Relaxed surfaces of PtGaSe (P213)

Miller indices refer to the conventional cell with roughly a = 6.0 Å. A slab's termination, or an adsorbate's site, needn't be the most stable one. Unless it was free, the lattice is the bulk crystal's, which may come from another functional.

A (100) slab with H added as an adsorbate (Ga8HPt8Se8), relaxed in r2SCAN with the first 17 atoms held:
25
Lattice="6.0972 0 0 0 6.0972 0 0 0 26.416" pbc="T T F"
Se 3.826 0.494 6.241
Pt 5.347 2.137 7.237
Ga 4.561 4.488 7.206
Se 0.99 3.875 7.65
Ga 2.372 0.786 8.382
Pt 3.296 3.009 8.91
Pt 0.153 6.023 8.862
Se 3.929 5.387 9.684
Ga 5.566 2.145 9.766
Se 2.483 2.339 11.169
Ga 0.908 5.325 11.272
Pt 0.127 3.053 11.911
Pt 3.176 6.093 12.005
Ga 3.957 3.821 12.644
Se 5.532 0.709 12.747
Ga 2.518 0.903 14.149
Se 0.881 3.759 14.232
Pt 0.264 0.048 15.02
Pt 3.228 3.153 14.994
Ga 5.468 2.284 15.592
Se 4.029 5.289 16.253
Pt 2.335 1.032 16.754
Ga 1.456 4.8 16.757
H 3.479 1.668 17.623
Se 0.762 2.715 17.717
